Relaxed structures from a DFT study of the fcc Rh(111) / 7.1 H atoms per nm² / fcc Rh(111) junction

They can include metastable forms and reference structures, such as a clean host or a free molecule. Learned potentials proposed many of the starting structures, and made any amorphous part.

The stack (H4Rh90), relaxed in r2SCAN under constraints:
94
Lattice="8.0626 0 0 -4.0313 6.9825 0 0 0 33" pbc="T T F"
Rh 0 1.552 6.5
Rh 2.688 1.552 6.5
Rh 5.375 1.552 6.5
Rh -1.344 3.879 6.5
Rh 1.344 3.879 6.5
Rh 4.031 3.879 6.5
Rh -2.688 6.207 6.5
Rh 0 6.207 6.5
Rh 2.688 6.207 6.5
Rh 1.344 0.776 8.694
Rh 4.031 0.776 8.694
Rh 6.719 0.776 8.694
Rh 0 3.103 8.694
Rh 2.688 3.103 8.694
Rh 5.375 3.103 8.694
Rh -1.344 5.431 8.694
Rh 1.344 5.431 8.694
Rh 4.031 5.431 8.694
Rh -0.001 0.002 10.864
Rh 2.688 0.001 10.856
Rh 5.375 0.001 10.865
Rh -1.343 2.327 10.864
Rh 1.342 2.328 10.866
Rh 4.032 2.326 10.864
Rh -2.686 4.653 10.862
Rh 0 4.653 10.866
Rh 2.686 4.655 10.867
Rh -2.711 6.192 13.044
Rh -0.01 1.558 13.076
Rh 2.692 1.581 13.055
Rh 5.383 1.554 13.073
Rh -1.342 3.87 13.074
Rh 1.342 3.88 13.085
Rh 4.034 3.877 13.069
Rh 0.027 6.194 13.057
Rh 2.685 6.209 13.08
H -1.349 6.978 14.186
Rh 1.322 0.815 15.287
Rh 4.067 0.786 15.31
Rh 6.71 0.779 15.291
Rh -0.001 3.105 15.297
Rh 2.666 3.098 15.28
Rh 5.402 3.081 15.264
Rh -1.312 5.393 15.293
Rh 1.345 5.433 15.302
Rh 4.002 5.439 15.257
H 4.036 3.883 16.409
H -2.689 6.205 16.41
Rh 2.734 0.002 17.531
Rh 5.378 0.001 17.521
Rh 8.016 0.009 17.527
Rh -1.341 2.33 17.517
Rh 4.039 2.306 17.54
Rh 1.337 2.365 17.508
Rh 0.009 4.649 17.529
Rh -2.665 4.634 17.562
Rh 2.656 4.667 17.555
H 1.348 0.774 18.635
Rh 5.379 1.552 19.734
Rh -1.338 3.879 19.739
Rh 1.344 3.888 19.746
Rh 0.012 6.202 19.743
Rh 2.681 6.205 19.745
Rh -0.023 1.569 19.762
Rh 2.713 1.57 19.763
Rh 4.03 3.881 19.75
Rh -2.687 6.179 19.775
Rh 1.346 0.778 21.963
Rh 4.034 0.776 21.953
Rh 6.72 0.776 21.953
Rh 0.002 3.106 21.953
Rh 2.688 3.105 21.955
Rh 5.378 3.104 21.952
Rh -1.339 5.432 21.955
Rh 1.345 5.433 21.955
Rh 4.031 5.433 21.957
Rh 0.002 0.001 24.124
Rh 2.689 0.001 24.124
Rh 5.377 0.001 24.124
Rh -1.342 2.329 24.124
Rh 1.346 2.329 24.124
Rh 4.033 2.329 24.124
Rh -2.686 4.656 24.124
Rh 0.002 4.656 24.124
Rh 2.689 4.656 24.124
Rh 0.002 1.553 26.319
Rh 2.689 1.553 26.319
Rh 5.377 1.553 26.319
Rh -1.342 3.88 26.319
Rh 1.346 3.88 26.319
Rh 4.033 3.88 26.319
Rh -2.686 6.208 26.319
Rh 0.002 6.208 26.319
Rh 2.689 6.208 26.319

The stack (H4Rh90), relaxed in r2SCAN under constraints:
94
Lattice="8.0626 0 0 -4.0313 6.9825 0 0 0 33" pbc="T T F"
Rh 0 1.552 6.5
Rh 2.688 1.552 6.5
Rh 5.375 1.552 6.5
Rh -1.344 3.879 6.5
Rh 1.344 3.879 6.5
Rh 4.031 3.879 6.5
Rh -2.688 6.207 6.5
Rh 0 6.207 6.5
Rh 2.688 6.207 6.5
Rh 1.344 0.776 8.694
Rh 4.031 0.776 8.694
Rh 6.719 0.776 8.694
Rh 0 3.103 8.694
Rh 2.688 3.103 8.694
Rh 5.375 3.103 8.694
Rh -1.344 5.431 8.694
Rh 1.344 5.431 8.694
Rh 4.031 5.431 8.694
Rh 0 -0.001 10.863
Rh 2.687 0.001 10.868
Rh -1.342 2.326 10.855
Rh 1.344 2.326 10.861
Rh 4.03 2.328 10.867
Rh -2.688 4.655 10.868
Rh 0.001 4.654 10.854
Rh 2.689 4.655 10.861
Rh 1.345 6.981 10.855
Rh 1.378 3.859 13.05
Rh 0.035 1.531 13.063
Rh 2.677 1.554 13.093
Rh 5.351 1.565 13.056
Rh -1.365 3.893 13.055
Rh 4.023 3.885 13.093
Rh -2.696 6.21 13.092
Rh -0.023 6.218 13.055
Rh 2.723 6.187 13.062
H 5.374 0.016 14.191
H 6.704 2.316 14.189
H 0.005 4.65 14.205
Rh 1.352 0.76 15.315
Rh -0.002 3.078 15.339
Rh 2.72 3.084 15.296
Rh 1.363 5.442 15.338
Rh 4.048 5.43 15.315
Rh -1.384 5.452 15.349
Rh 3.997 0.792 15.357
Rh 6.741 0.761 15.363
Rh 5.343 3.122 15.356
H 1.364 3.867 16.456
Rh 0 0 17.541
Rh 2.69 0.001 17.548
Rh -2.687 4.654 17.548
Rh 5.373 0.011 17.564
Rh 1.346 2.295 17.568
Rh 4.039 2.324 17.554
Rh 6.708 2.325 17.564
Rh -0.027 4.671 17.58
Rh 2.717 4.669 17.568
Rh 2.688 1.553 19.75
Rh 4.032 3.88 19.75
Rh -2.688 6.209 19.746
Rh 2.689 6.209 19.75
Rh 0 1.552 19.75
Rh 5.374 1.553 19.754
Rh -1.345 3.88 19.753
Rh 1.345 3.88 19.76
Rh 0 6.21 19.752
Rh 1.344 0.778 21.956
Rh 4.031 0.778 21.956
Rh 6.72 0.778 21.955
Rh 0 3.105 21.956
Rh 2.688 3.105 21.957
Rh 5.375 3.106 21.956
Rh -1.344 5.433 21.956
Rh 1.344 5.434 21.956
Rh 4.032 5.434 21.956
Rh 0 0.002 24.127
Rh 2.688 0.002 24.127
Rh 5.375 0.002 24.127
Rh -1.344 2.33 24.127
Rh 1.344 2.33 24.127
Rh 4.032 2.33 24.127
Rh -2.687 4.657 24.127
Rh 0 4.657 24.127
Rh 2.688 4.657 24.127
Rh 0 1.554 26.321
Rh 2.688 1.554 26.321
Rh 5.375 1.554 26.321
Rh -1.344 3.881 26.321
Rh 1.344 3.881 26.321
Rh 4.032 3.881 26.321
Rh -2.687 6.209 26.321
Rh 0 6.209 26.321
Rh 2.688 6.209 26.321

The stack (H4Rh90), relaxed in r2SCAN under constraints:
94
Lattice="8.0626 0 0 -4.0313 6.9825 0 0 0 33" pbc="T T F"
Rh 0 1.552 6.5
Rh 2.688 1.552 6.5
Rh 5.375 1.552 6.5
Rh -1.344 3.879 6.5
Rh 1.344 3.879 6.5
Rh 4.031 3.879 6.5
Rh -2.688 6.207 6.5
Rh 0 6.207 6.5
Rh 2.688 6.207 6.5
Rh 1.344 0.776 8.694
Rh 4.031 0.776 8.694
Rh 6.719 0.776 8.694
Rh 0 3.103 8.694
Rh 2.688 3.103 8.694
Rh 5.375 3.103 8.694
Rh -1.344 5.431 8.694
Rh 1.344 5.431 8.694
Rh 4.031 5.431 8.694
Rh 0.002 0 10.865
Rh 2.687 -0.001 10.864
Rh 5.374 0 10.858
Rh -1.343 2.328 10.868
Rh 1.344 2.325 10.853
Rh 4.031 2.327 10.865
Rh -2.687 4.655 10.867
Rh -0.002 4.655 10.862
Rh 2.688 4.654 10.853
Rh 1.321 3.882 13.036
Rh -0.014 1.539 13.069
Rh 2.704 1.53 13.062
Rh 5.375 1.584 13.078
Rh -1.351 3.885 13.094
Rh 4.064 3.87 13.07
Rh -2.679 6.203 13.086
Rh -0.037 6.194 13.069
Rh 2.715 6.218 13.054
H 5.378 0.01 14.177
H 1.347 2.326 14.206
H 2.678 4.655 14.201
Rh 1.344 0.735 15.335
Rh 4.016 0.783 15.348
Rh -0.054 3.099 15.322
Rh 2.732 3.078 15.338
Rh 5.383 3.106 15.33
Rh -1.358 5.428 15.315
Rh 4.07 5.442 15.34
Rh 1.323 5.45 15.347
Rh 6.736 0.791 15.356
H 1.346 3.855 16.443
Rh 8.059 0 17.545
Rh 5.376 4.651 17.543
Rh -1.34 6.98 17.541
Rh 5.376 0.01 17.564
Rh 1.343 2.295 17.579
Rh 4.044 2.322 17.552
Rh 6.71 2.323 17.553
Rh -0.026 4.668 17.57
Rh 2.714 4.67 17.581
Rh 2.69 1.55 19.75
Rh -1.344 3.879 19.749
Rh 4.034 3.878 19.75
Rh -2.686 6.207 19.744
Rh 0 6.208 19.749
Rh -0.001 1.551 19.75
Rh 5.376 1.553 19.753
Rh 1.344 3.879 19.761
Rh 2.689 6.208 19.752
Rh 1.345 0.776 21.954
Rh 4.032 0.777 21.955
Rh 6.72 0.776 21.956
Rh 0 3.104 21.956
Rh 2.689 3.103 21.955
Rh 5.376 3.105 21.956
Rh -1.344 5.432 21.955
Rh 1.344 5.432 21.956
Rh 4.033 5.432 21.955
Rh 0.001 0.001 24.126
Rh 2.688 0.001 24.126
Rh 5.376 0.001 24.126
Rh -1.343 2.328 24.126
Rh 1.345 2.328 24.126
Rh 4.032 2.328 24.126
Rh -2.687 4.656 24.126
Rh 0.001 4.656 24.126
Rh 2.688 4.656 24.126
Rh 0.001 1.553 26.321
Rh 2.688 1.553 26.321
Rh 5.376 1.553 26.321
Rh -1.343 3.88 26.321
Rh 1.345 3.88 26.321
Rh 4.032 3.88 26.321
Rh -2.687 6.208 26.321
Rh 0.001 6.208 26.321
Rh 2.688 6.208 26.321

One of the parted halves (H4Rh36), relaxed in r2SCAN with the first 18 atoms held:
40
Lattice="8.0626 0 0 -4.0313 6.9825 0 0 0 33" pbc="T T F"
Rh 0 1.552 6.5
Rh 2.688 1.552 6.5
Rh 5.375 1.552 6.5
Rh -1.344 3.879 6.5
Rh 1.344 3.879 6.5
Rh 4.031 3.879 6.5
Rh -2.688 6.207 6.5
Rh 0 6.207 6.5
Rh 2.688 6.207 6.5
Rh 1.344 0.776 8.694
Rh 4.031 0.776 8.694
Rh 6.719 0.776 8.694
Rh 0 3.103 8.694
Rh 2.688 3.103 8.694
Rh 5.375 3.103 8.694
Rh -1.344 5.431 8.694
Rh 1.344 5.431 8.694
Rh 4.031 5.431 8.694
Rh 8.059 0.002 10.84
Rh 1.339 2.331 10.844
Rh 4.032 2.327 10.836
Rh -2.684 4.658 10.845
Rh 2.683 4.658 10.843
Rh -1.344 6.979 10.844
Rh -1.341 2.33 10.852
Rh -0.001 4.656 10.856
Rh 1.343 6.98 10.85
Rh 0.029 1.542 13.044
Rh 2.705 1.56 13
Rh 5.334 1.579 13.033
Rh 4.036 3.865 13
Rh -2.705 6.218 13.02
Rh 2.712 6.193 13.043
Rh -1.383 3.874 13.063
Rh 1.382 3.861 13.054
Rh -0.011 6.25 13.065
H 6.735 0.774 13.981
H 0.014 3.087 13.997
H 1.371 5.433 13.997
H -1.373 5.453 14.007

One of the parted halves (H3Rh36), relaxed in r2SCAN with the first 18 atoms held:
39
Lattice="8.0626 0 0 -4.0313 6.9825 0 0 0 33" pbc="T T F"
Rh 0 1.552 6.5
Rh 2.688 1.552 6.5
Rh 5.375 1.552 6.5
Rh -1.344 3.879 6.5
Rh 1.344 3.879 6.5
Rh 4.031 3.879 6.5
Rh -2.688 6.207 6.5
Rh 0 6.207 6.5
Rh 2.688 6.207 6.5
Rh 1.344 0.776 8.694
Rh 4.031 0.776 8.694
Rh 6.719 0.776 8.694
Rh 0 3.103 8.694
Rh 2.688 3.103 8.694
Rh 5.375 3.103 8.694
Rh -1.344 5.431 8.694
Rh 1.344 5.431 8.694
Rh 4.031 5.431 8.694
Rh 0 0 10.845
Rh 2.689 0.002 10.845
Rh 5.374 0.002 10.845
Rh -1.343 2.33 10.845
Rh 1.343 2.33 10.845
Rh 4.031 2.328 10.846
Rh -2.688 4.657 10.845
Rh 0 4.655 10.846
Rh 2.689 4.657 10.845
Rh 0 1.533 13.026
Rh 2.667 1.566 13.029
Rh 5.396 1.566 13.029
Rh -1.364 3.894 13.029
Rh 1.364 3.894 13.029
Rh 4.031 3.861 13.026
Rh -2.667 6.221 13.029
Rh 0 6.188 13.026
Rh 2.667 6.221 13.029
H 4.031 0.783 13.981
H 0 3.11 13.98
H 4.032 5.437 13.98

One of the parted halves (HRh54), relaxed in r2SCAN with the first 18 atoms held:
55
Lattice="8.0626 0 0 -4.0313 6.9825 0 0 0 33" pbc="T T F"
Rh 0 0.003 24.127
Rh 2.688 0.003 24.127
Rh 5.375 0.003 24.127
Rh -1.344 2.33 24.127
Rh 1.344 2.33 24.127
Rh 4.032 2.33 24.127
Rh -2.687 4.658 24.127
Rh 0 4.658 24.127
Rh 2.688 4.658 24.127
Rh 0 1.554 26.321
Rh 2.688 1.554 26.321
Rh 5.375 1.554 26.321
Rh -1.344 3.882 26.321
Rh 1.344 3.882 26.321
Rh 4.032 3.882 26.321
Rh -2.687 6.209 26.321
Rh 0 6.209 26.321
Rh 2.688 6.209 26.321
H 5.375 1.554 14.438
Rh 1.344 0.776 15.417
Rh 4.006 0.758 15.39
Rh 6.744 0.758 15.39
Rh 0.01 3.106 15.413
Rh 2.678 3.106 15.413
Rh 5.375 3.131 15.391
Rh -1.341 5.427 15.417
Rh 1.344 5.416 15.413
Rh 4.029 5.427 15.417
Rh 0.001 0.003 17.568
Rh 2.687 0.003 17.569
Rh 5.375 0.005 17.562
Rh 1.344 2.33 17.566
Rh 4.034 2.329 17.562
Rh 6.717 2.329 17.562
Rh -2.688 4.659 17.568
Rh 0 4.658 17.566
Rh 2.688 4.658 17.566
Rh 0 1.555 19.741
Rh 2.688 1.555 19.741
Rh 5.375 1.554 19.742
Rh -1.344 3.882 19.741
Rh 1.344 3.883 19.741
Rh 4.032 3.882 19.741
Rh 0 6.21 19.741
Rh 2.687 6.21 19.741
Rh -2.687 6.21 19.759
Rh 1.344 0.78 21.955
Rh 4.032 0.779 21.956
Rh 6.719 0.779 21.956
Rh 0 3.106 21.956
Rh 2.688 3.106 21.956
Rh 5.375 3.106 21.956
Rh -1.343 5.434 21.954
Rh 1.344 5.434 21.957
Rh 4.031 5.433 21.954

One of the parted halves (H2Rh36), relaxed in r2SCAN with the first 18 atoms held:
38
Lattice="8.0626 0 0 -4.0313 6.9825 0 0 0 33" pbc="T T F"
Rh 0 1.552 6.5
Rh 2.688 1.552 6.5
Rh 5.375 1.552 6.5
Rh -1.344 3.879 6.5
Rh 1.344 3.879 6.5
Rh 4.031 3.879 6.5
Rh -2.688 6.207 6.5
Rh 0 6.207 6.5
Rh 2.688 6.207 6.5
Rh 1.344 0.776 8.694
Rh 4.031 0.776 8.694
Rh 6.719 0.776 8.694
Rh 0 3.103 8.694
Rh 2.688 3.103 8.694
Rh 5.375 3.103 8.694
Rh -1.344 5.431 8.694
Rh 1.344 5.431 8.694
Rh 4.031 5.431 8.694
Rh 2.686 -0.001 10.839
Rh 5.38 0.002 10.848
Rh 1.342 2.327 10.84
Rh 4.031 2.328 10.838
Rh 6.719 2.326 10.847
Rh 0 4.655 10.841
Rh 2.691 4.659 10.849
Rh 5.372 4.657 10.847
Rh 8.061 0 10.852
Rh 2.682 1.549 12.996
Rh 0.024 1.586 13.034
Rh 5.35 1.572 13.026
Rh 4.035 3.85 13.024
Rh -1.331 3.892 13.008
Rh 1.33 3.878 13.003
Rh -2.65 6.217 13.033
Rh -0.01 6.2 13.002
Rh 2.662 6.195 13.058
H 6.705 0.79 13.984
H 4.032 5.414 13.982

One of the parted halves (H2Rh54), relaxed in r2SCAN with the first 18 atoms held:
56
Lattice="8.0626 0 0 -4.0313 6.9825 0 0 0 33" pbc="T T F"
Rh 0 0.003 24.127
Rh 2.688 0.003 24.127
Rh 5.375 0.003 24.127
Rh -1.344 2.33 24.127
Rh 1.344 2.33 24.127
Rh 4.032 2.33 24.127
Rh -2.687 4.658 24.127
Rh 0 4.658 24.127
Rh 2.688 4.658 24.127
Rh 0 1.554 26.321
Rh 2.688 1.554 26.321
Rh 5.375 1.554 26.321
Rh -1.344 3.882 26.321
Rh 1.344 3.882 26.321
Rh 4.032 3.882 26.321
Rh -2.687 6.209 26.321
Rh 0 6.209 26.321
Rh 2.688 6.209 26.321
H -0.001 1.571 14.432
H 2.674 6.198 14.432
Rh 1.38 0.766 15.389
Rh 4.022 0.781 15.417
Rh 6.694 0.787 15.364
Rh 0.003 3.131 15.397
Rh 2.699 3.093 15.412
Rh 5.364 3.104 15.416
Rh -1.348 5.431 15.422
Rh 1.318 5.41 15.396
Rh 4.055 5.399 15.388
Rh -0.001 0.002 17.559
Rh 2.689 0.002 17.57
Rh 5.378 0.001 17.563
Rh -1.341 2.329 17.563
Rh 1.342 2.329 17.562
Rh 4.032 2.329 17.567
Rh -2.686 4.657 17.57
Rh -0.002 4.66 17.574
Rh 2.687 4.659 17.563
Rh 0 1.554 19.741
Rh 2.687 1.555 19.741
Rh 5.376 1.555 19.739
Rh 1.344 3.882 19.74
Rh 4.031 3.882 19.741
Rh -2.687 6.21 19.74
Rh 2.688 6.209 19.74
Rh -1.343 3.881 19.757
Rh 0.001 6.21 19.758
Rh 1.343 0.779 21.957
Rh 4.032 0.78 21.955
Rh 6.719 0.779 21.956
Rh 0.001 3.105 21.955
Rh 2.687 3.107 21.957
Rh 5.375 3.106 21.955
Rh -1.345 5.435 21.954
Rh 1.345 5.434 21.955
Rh 4.031 5.435 21.957

One of the parted halves (H4Rh36), relaxed in r2SCAN with the first 18 atoms held:
40
Lattice="8.0626 0 0 -4.0313 6.9825 0 0 0 33" pbc="T T F"
Rh 0 1.552 6.5
Rh 2.688 1.552 6.5
Rh 5.375 1.552 6.5
Rh -1.344 3.879 6.5
Rh 1.344 3.879 6.5
Rh 4.031 3.879 6.5
Rh -2.688 6.207 6.5
Rh 0 6.207 6.5
Rh 2.688 6.207 6.5
Rh 1.344 0.776 8.694
Rh 4.031 0.776 8.694
Rh 6.719 0.776 8.694
Rh 0 3.103 8.694
Rh 2.688 3.103 8.694
Rh 5.375 3.103 8.694
Rh -1.344 5.431 8.694
Rh 1.344 5.431 8.694
Rh 4.031 5.431 8.694
Rh 0 0 10.844
Rh 2.689 0.001 10.844
Rh 5.372 0.003 10.843
Rh 1.344 2.329 10.843
Rh 0 4.652 10.842
Rh 2.691 4.658 10.842
Rh -1.345 2.331 10.851
Rh 4.034 2.33 10.851
Rh -2.687 4.654 10.85
Rh 0.013 1.529 13.028
Rh 2.657 1.557 13.031
Rh 1.369 3.889 13.022
Rh -2.668 6.236 13.032
Rh -0.006 6.184 13.02
Rh 2.668 6.226 13.023
Rh 5.394 1.535 13.053
Rh -1.334 3.908 13.056
Rh 4.005 3.879 13.053
H 4.031 0.763 13.987
H 0.019 3.119 13.989
H 5.373 3.107 13.998
H 4.016 5.449 13.988

One of the parted halves (Rh54), relaxed in r2SCAN with the first 18 atoms held:
54
Lattice="8.0626 0 0 -4.0313 6.9825 0 0 0 33" pbc="T T F"
Rh 0 0.003 24.127
Rh 2.688 0.003 24.127
Rh 5.375 0.003 24.127
Rh -1.344 2.33 24.127
Rh 1.344 2.33 24.127
Rh 4.032 2.33 24.127
Rh -2.687 4.658 24.127
Rh 0 4.658 24.127
Rh 2.688 4.658 24.127
Rh 0 1.554 26.321
Rh 2.688 1.554 26.321
Rh 5.375 1.554 26.321
Rh -1.344 3.882 26.321
Rh 1.344 3.882 26.321
Rh 4.032 3.882 26.321
Rh -2.687 6.209 26.321
Rh 0 6.209 26.321
Rh 2.688 6.209 26.321
Rh 1.344 0.773 15.411
Rh 4.032 0.776 15.412
Rh 6.721 0.773 15.411
Rh 0.001 3.103 15.412
Rh 2.69 3.101 15.413
Rh 5.376 3.101 15.411
Rh -1.342 5.428 15.412
Rh 1.344 5.429 15.412
Rh 4.031 5.43 15.412
Rh 0 0.003 17.563
Rh 2.689 0.002 17.563
Rh 5.376 0.003 17.564
Rh -1.343 2.33 17.563
Rh 1.345 2.33 17.563
Rh 4.032 2.33 17.563
Rh -2.686 4.657 17.564
Rh 0.001 4.658 17.563
Rh 2.689 4.658 17.563
Rh 0.001 1.554 19.74
Rh 2.689 1.554 19.741
Rh 5.375 1.554 19.74
Rh -1.343 3.882 19.74
Rh 1.345 3.882 19.741
Rh 4.032 3.881 19.74
Rh -2.686 6.21 19.74
Rh 0 6.21 19.741
Rh 2.689 6.209 19.739
Rh 1.344 0.779 21.955
Rh 4.032 0.779 21.955
Rh 6.719 0.778 21.955
Rh 0.001 3.106 21.956
Rh 2.688 3.106 21.955
Rh 5.375 3.106 21.955
Rh -1.344 5.434 21.955
Rh 1.344 5.433 21.955
Rh 4.031 5.434 21.955

One of the parted halves (H3Rh36), relaxed in r2SCAN with the first 18 atoms held:
39
Lattice="8.0626 0 0 -4.0313 6.9825 0 0 0 33" pbc="T T F"
Rh 0 1.552 6.5
Rh 2.688 1.552 6.5
Rh 5.375 1.552 6.5
Rh -1.344 3.879 6.5
Rh 1.344 3.879 6.5
Rh 4.031 3.879 6.5
Rh -2.688 6.207 6.5
Rh 0 6.207 6.5
Rh 2.688 6.207 6.5
Rh 1.344 0.776 8.694
Rh 4.031 0.776 8.694
Rh 6.719 0.776 8.694
Rh 0 3.103 8.694
Rh 2.688 3.103 8.694
Rh 5.375 3.103 8.694
Rh -1.344 5.431 8.694
Rh 1.344 5.431 8.694
Rh 4.031 5.431 8.694
Rh 5.375 0 10.831
Rh 1.344 2.328 10.838
Rh 4.035 2.331 10.847
Rh 6.715 2.331 10.847
Rh -0.005 4.657 10.845
Rh 2.692 4.657 10.845
Rh -1.345 6.979 10.846
Rh 4.032 6.978 10.846
Rh -2.688 4.656 10.856
Rh 5.375 1.524 13.017
Rh 0.017 1.565 13.005
Rh 2.671 1.565 13.005
Rh 1.343 3.864 13.004
Rh 0.025 6.224 13.019
Rh 2.662 6.224 13.019
Rh -1.304 3.861 13.061
Rh 3.992 3.861 13.061
Rh -2.687 6.258 13.064
H 5.375 3.073 13.988
H -1.314 5.451 13.991
H 4.002 5.451 13.991

One of the parted halves (HRh54), relaxed in r2SCAN with the first 18 atoms held:
55
Lattice="8.0626 0 0 -4.0313 6.9825 0 0 0 33" pbc="T T F"
Rh 0 0.003 24.127
Rh 2.688 0.003 24.127
Rh 5.375 0.003 24.127
Rh -1.344 2.33 24.127
Rh 1.344 2.33 24.127
Rh 4.032 2.33 24.127
Rh -2.687 4.658 24.127
Rh 0 4.658 24.127
Rh 2.688 4.658 24.127
Rh 0 1.554 26.321
Rh 2.688 1.554 26.321
Rh 5.375 1.554 26.321
Rh -1.344 3.882 26.321
Rh 1.344 3.882 26.321
Rh 4.032 3.882 26.321
Rh -2.687 6.209 26.321
Rh 0 6.209 26.321
Rh 2.688 6.209 26.321
H 2.69 1.554 14.438
Rh 1.32 0.758 15.389
Rh 4.059 0.758 15.389
Rh 6.721 0.776 15.417
Rh -0.007 3.107 15.413
Rh 2.69 3.132 15.391
Rh 5.387 3.107 15.413
Rh -1.342 5.417 15.412
Rh 1.344 5.428 15.416
Rh 4.036 5.428 15.416
Rh 0.001 0.003 17.568
Rh 2.69 0.005 17.561
Rh 5.378 0.003 17.568
Rh -1.342 2.33 17.566
Rh 1.348 2.329 17.561
Rh 4.031 2.329 17.561
Rh -2.686 4.658 17.565
Rh 0.003 4.658 17.565
Rh 2.69 4.66 17.567
Rh 0.002 1.555 19.74
Rh 2.689 1.555 19.741
Rh 5.376 1.555 19.74
Rh -1.342 3.883 19.741
Rh 1.346 3.882 19.74
Rh 4.033 3.882 19.74
Rh -2.686 6.21 19.74
Rh 0.002 6.21 19.74
Rh 2.689 6.21 19.758
Rh 1.345 0.779 21.956
Rh 4.032 0.779 21.956
Rh 6.72 0.78 21.955
Rh 0.001 3.106 21.956
Rh 2.689 3.106 21.956
Rh 5.376 3.106 21.956
Rh -1.343 5.435 21.956
Rh 1.344 5.434 21.954
Rh 4.033 5.434 21.954

One of the parted halves (H2Rh36), relaxed in r2SCAN with the first 18 atoms held:
38
Lattice="8.0626 0 0 -4.0313 6.9825 0 0 0 33" pbc="T T F"
Rh 0 1.552 6.5
Rh 2.688 1.552 6.5
Rh 5.375 1.552 6.5
Rh -1.344 3.879 6.5
Rh 1.344 3.879 6.5
Rh 4.031 3.879 6.5
Rh -2.688 6.207 6.5
Rh 0 6.207 6.5
Rh 2.688 6.207 6.5
Rh 1.344 0.776 8.694
Rh 4.031 0.776 8.694
Rh 6.719 0.776 8.694
Rh 0 3.103 8.694
Rh 2.688 3.103 8.694
Rh 5.375 3.103 8.694
Rh -1.344 5.431 8.694
Rh 1.344 5.431 8.694
Rh 4.031 5.431 8.694
Rh 0.001 0 10.84
Rh 5.375 0 10.838
Rh 1.343 2.328 10.84
Rh 4.034 2.329 10.847
Rh 6.716 2.332 10.849
Rh -0.005 4.657 10.848
Rh 2.689 4.654 10.84
Rh -1.343 6.981 10.847
Rh -2.686 4.655 10.852
Rh 5.372 1.522 13.024
Rh 0.014 1.55 13.003
Rh 2.675 1.564 13.008
Rh 1.353 3.872 13.002
Rh 3.994 3.889 13.033
Rh -2.712 6.241 13.034
Rh 0.025 6.228 13.026
Rh 2.693 6.204 12.996
Rh -1.318 3.867 13.059
H 5.374 3.087 13.984
H -1.33 5.444 13.983

One of the parted halves (H2Rh54), relaxed in r2SCAN with the first 18 atoms held:
56
Lattice="8.0626 0 0 -4.0313 6.9825 0 0 0 33" pbc="T T F"
Rh 0 0.003 24.127
Rh 2.688 0.003 24.127
Rh 5.375 0.003 24.127
Rh -1.344 2.33 24.127
Rh 1.344 2.33 24.127
Rh 4.032 2.33 24.127
Rh -2.687 4.658 24.127
Rh 0 4.658 24.127
Rh 2.688 4.658 24.127
Rh 0 1.554 26.321
Rh 2.688 1.554 26.321
Rh 5.375 1.554 26.321
Rh -1.344 3.882 26.321
Rh 1.344 3.882 26.321
Rh 4.032 3.882 26.321
Rh -2.687 6.209 26.321
Rh 0 6.209 26.321
Rh 2.688 6.209 26.321
H 2.689 1.549 14.442
H -1.342 3.875 14.428
Rh 1.319 0.755 15.393
Rh 4.061 0.754 15.393
Rh 6.721 0.761 15.416
Rh 0.019 3.087 15.39
Rh 2.689 3.129 15.396
Rh 5.36 3.088 15.39
Rh -1.342 5.445 15.392
Rh 1.353 5.43 15.416
Rh 4.026 5.429 15.416
Rh 0.001 0 17.569
Rh 2.69 0.003 17.564
Rh 5.378 0 17.569
Rh -1.342 2.329 17.563
Rh 1.348 2.326 17.565
Rh 4.031 2.326 17.565
Rh -2.684 4.654 17.562
Rh 0 4.654 17.562
Rh 2.69 4.657 17.568
Rh 0.002 1.553 19.739
Rh 5.376 1.553 19.739
Rh -1.342 3.88 19.741
Rh 1.346 3.881 19.74
Rh 4.033 3.88 19.74
Rh -2.685 6.208 19.739
Rh 0.001 6.208 19.74
Rh 2.689 1.552 19.759
Rh 2.689 6.208 19.759
Rh 1.344 0.778 21.955
Rh 4.033 0.778 21.955
Rh 6.72 0.78 21.956
Rh 0.001 3.106 21.957
Rh 2.689 3.106 21.955
Rh 5.376 3.106 21.957
Rh -1.343 5.433 21.957
Rh 1.344 5.433 21.955
Rh 4.034 5.433 21.955

One of the parted halves (H2Rh36, net moment 0.6 μB), relaxed in r2SCAN with the first 18 atoms held:
38
Lattice="8.0626 0 0 -4.0313 6.9825 0 0 0 33" pbc="T T F"
Rh 0 1.552 6.5
Rh 2.688 1.552 6.5
Rh 5.375 1.552 6.5
Rh -1.344 3.879 6.5
Rh 1.344 3.879 6.5
Rh 4.031 3.879 6.5
Rh -2.688 6.207 6.5
Rh 0 6.207 6.5
Rh 2.688 6.207 6.5
Rh 1.344 0.776 8.694
Rh 4.031 0.776 8.694
Rh 6.719 0.776 8.694
Rh 0 3.103 8.694
Rh 2.688 3.103 8.694
Rh 5.375 3.103 8.694
Rh -1.344 5.431 8.694
Rh 1.344 5.431 8.694
Rh 4.031 5.431 8.694
Rh 5.375 0.001 10.849
Rh 0.001 0 10.851
Rh 2.688 -0.001 10.859
Rh -1.347 2.332 10.861
Rh 1.343 2.329 10.852
Rh 4.034 2.33 10.859
Rh -2.686 4.656 10.864
Rh -0.004 4.657 10.859
Rh 2.69 4.654 10.851
Rh 0.013 1.549 13.016
Rh 5.372 1.52 13.037
Rh 2.676 1.562 13.022
Rh 1.352 3.871 13.016
Rh 3.995 3.889 13.045
Rh -2.712 6.239 13.046
Rh 0.025 6.226 13.037
Rh 2.693 6.203 13.009
Rh -1.319 3.866 13.069
H 5.378 3.086 13.995
H -1.331 5.442 13.995
